Relaxed structures: Fm-3m Ir(111) on Pm-3m NiAl(111)

9 cells of Ir(111) on 4 of NiAl(111), with [1-10] along [10-1]; the film is strained by −0.6% and −0.6% in the plane and +0.5% along its normal. The learned potential PET-MAD placed the film on the substrate, for up to three pairs of terminations. DFT then relaxed up to 6 Å on each side of the interface, with the rest of the substrate held and the rest of the film rigid, and the same atoms of each slab alone.

The strained slab of Fm-3m Ir(111) alone (Ir54), relaxed in r2SCAN+rVV10:
54
Lattice="8.0815 0 0 -4.0408 6.9988 0 0 0 24" pbc="T T F"
Ir 0.014 1.558 6.502
Ir 2.707 1.558 6.502
Ir 5.401 1.558 6.502
Ir -1.333 3.891 6.502
Ir 1.361 3.891 6.502
Ir 4.054 3.891 6.502
Ir -2.68 6.224 6.502
Ir 0.014 6.224 6.502
Ir 2.707 6.224 6.502
Ir 1.37 0.775 8.678
Ir 4.063 0.775 8.678
Ir 6.757 0.775 8.678
Ir 0.023 3.108 8.678
Ir 2.717 3.108 8.678
Ir 5.41 3.108 8.678
Ir -1.324 5.441 8.678
Ir 1.37 5.441 8.678
Ir 4.063 5.441 8.678
Ir -1.305 2.319 10.894
Ir 1.389 2.319 10.894
Ir 4.083 2.319 10.894
Ir -2.651 4.652 10.894
Ir 0.042 4.652 10.894
Ir 2.736 4.652 10.894
Ir -3.998 6.985 10.894
Ir -1.305 6.985 10.894
Ir 1.389 6.985 10.894
Ir 0.016 1.557 13.119
Ir 2.71 1.557 13.119
Ir 5.404 1.557 13.119
Ir -1.331 3.889 13.119
Ir 1.363 3.889 13.119
Ir 4.057 3.889 13.119
Ir -2.678 6.222 13.119
Ir 0.016 6.222 13.119
Ir 2.71 6.222 13.119
Ir 1.366 0.778 15.325
Ir 4.06 0.778 15.325
Ir 6.754 0.778 15.325
Ir 0.019 3.111 15.325
Ir 2.713 3.111 15.325
Ir 5.407 3.111 15.325
Ir -1.328 5.444 15.325
Ir 1.366 5.444 15.325
Ir 4.06 5.444 15.325
Ir 0.02 0 17.499
Ir 2.714 0 17.499
Ir 5.408 0 17.499
Ir -1.327 2.333 17.499
Ir 1.367 2.333 17.499
Ir 4.061 2.333 17.499
Ir -2.674 4.666 17.499
Ir 0.02 4.666 17.499
Ir 2.714 4.666 17.499

The interface (Al28Ir54Ni28), relaxed in r2SCAN+rVV10:
110
Lattice="8.0815 0 0 -4.0408 6.9988 0 0 0 38.4" pbc="T T F"
Ni 0.001 2.332 7.514
Ni 4.042 2.332 7.514
Ni -2.019 5.831 7.514
Ni 2.022 5.831 7.514
Al 2.02 1.166 8.026
Al 6.061 1.166 8.026
Al 0 4.665 8.026
Al 4.041 4.665 8.026
Ni 0.001 0 8.861
Ni 4.041 0 8.861
Ni -2.02 3.499 8.861
Ni 2.021 3.499 8.861
Al -0.001 2.332 9.77
Al 4.04 2.332 9.77
Al -2.021 5.832 9.77
Al 2.019 5.832 9.77
Ni 2.018 1.165 10.562
Ni 6.059 1.165 10.562
Ni -0.002 4.664 10.562
Ni 4.039 4.664 10.562
Al 4.04 -0.001 11.355
Al 8.081 -0.001 11.355
Al 2.02 3.499 11.355
Al 6.06 3.499 11.355
Ni 0.001 2.333 12.206
Ni 4.042 2.333 12.206
Ni -2.019 5.833 12.206
Ni 2.022 5.833 12.206
Al 2.026 1.19 13.02
Al 6.057 1.17 13.021
Al 0.021 4.655 13.025
Al 4.024 4.652 13.02
Ni 8.058 0.016 13.817
Ni 4.057 0.023 13.868
Ni 6.051 3.477 13.867
Ni 2.033 3.495 13.987
Al -2.015 5.832 14.55
Al 0.004 2.348 14.715
Al 4.041 2.336 14.747
Al 2.012 5.826 14.716
Ni 2.023 1.163 15.488
Ni 6.061 1.17 15.489
Ni -0.013 4.676 15.511
Ni 4.049 4.67 15.488
Al 8.063 0.014 16.242
Al 4.068 0.052 16.36
Al 6.033 3.456 16.36
Al 2.064 3.479 16.48
Ni -2.042 5.849 16.824
Ni 0.024 2.392 17.261
Ni 1.985 5.79 17.262
Ni 4.06 2.327 17.509
Al 6.251 1.062 17.845
Al 1.949 0.984 17.883
Al -0.206 4.79 17.872
Al 4.168 4.827 17.884
Ir 1.876 3.59 19.048
Ir -2.196 5.941 19.582
Ir 0.443 1.302 19.814
Ir -0.857 3.561 19.846
Ir 0.535 5.971 19.845
Ir 3.141 5.975 19.814
Ir 3.216 1.296 19.905
Ir 4.532 3.576 19.906
Ir 5.827 1.309 20.082
Ir 1.805 2.091 22.045
Ir -2.216 4.41 22.031
Ir 0.476 4.399 22.044
Ir 3.139 4.401 22.045
Ir -3.563 6.73 22
Ir -0.88 6.723 22.03
Ir -0.866 2.073 22.151
Ir 4.47 2.092 22.189
Ir 1.819 6.724 22.151
Ir 1.799 0.521 24.274
Ir 4.479 0.512 24.307
Ir 7.205 0.514 24.298
Ir 0.459 2.863 24.295
Ir 3.125 2.87 24.317
Ir 5.844 2.875 24.307
Ir -0.9 5.193 24.289
Ir 1.798 5.182 24.295
Ir 4.495 5.191 24.274
Ir 0.454 1.3 26.521
Ir 3.147 1.3 26.521
Ir 5.841 1.3 26.521
Ir -0.893 3.633 26.521
Ir 1.8 3.633 26.521
Ir 4.494 3.633 26.521
Ir -2.24 5.966 26.521
Ir 0.454 5.966 26.521
Ir 3.147 5.966 26.521
Ir -0.891 2.08 28.728
Ir 1.803 2.08 28.728
Ir 4.497 2.08 28.728
Ir -2.238 4.413 28.728
Ir 0.456 4.413 28.728
Ir 3.15 4.413 28.728
Ir -3.585 6.746 28.728
Ir -0.891 6.746 28.728
Ir 1.803 6.746 28.728
Ir 1.803 0.526 30.902
Ir 4.497 0.526 30.902
Ir 7.191 0.526 30.902
Ir 0.456 2.859 30.902
Ir 3.15 2.859 30.902
Ir 5.844 2.859 30.902
Ir -0.891 5.192 30.902
Ir 1.803 5.192 30.902
Ir 4.497 5.192 30.902
